Relaxed structures: bilayer Cr3Te4

The layers stand free in vacuum.

The bilayer (6 Cr and 8 Te atoms), relaxed in r2SCAN+rVV10:
14
Lattice="3.9879 0 0 -1.9939 3.4535 0 0 0 37.8" pbc="T T F"
Te 0 2.347 7.924
Cr 0 0.044 9.344
Te 1.994 1.196 11.012
Cr 0 0.045 12.629
Te 0 2.348 14.251
Cr 0 0.047 15.912
Te 1.994 1.198 17.322
Te 0 2.352 20.478
Cr 0 0.05 21.888
Te 1.994 1.202 23.549
Cr 0 0.051 25.171
Te 0 2.354 26.788
Cr 0 0.052 28.456
Te 1.994 1.203 29.876

One layer alone (3 Cr and 4 Te atoms), relaxed in r2SCAN+rVV10:
7
Lattice="3.9879 0 0 -1.9939 3.4535 0 0 0 37.8" pbc="T T F"
Te 0 2.353 20.467
Cr 0 0.051 21.886
Te 1.994 1.202 23.553
Cr 0 0.051 25.173
Te 0 2.354 26.791
Cr 0 0.052 28.459
Te 1.994 1.203 29.878
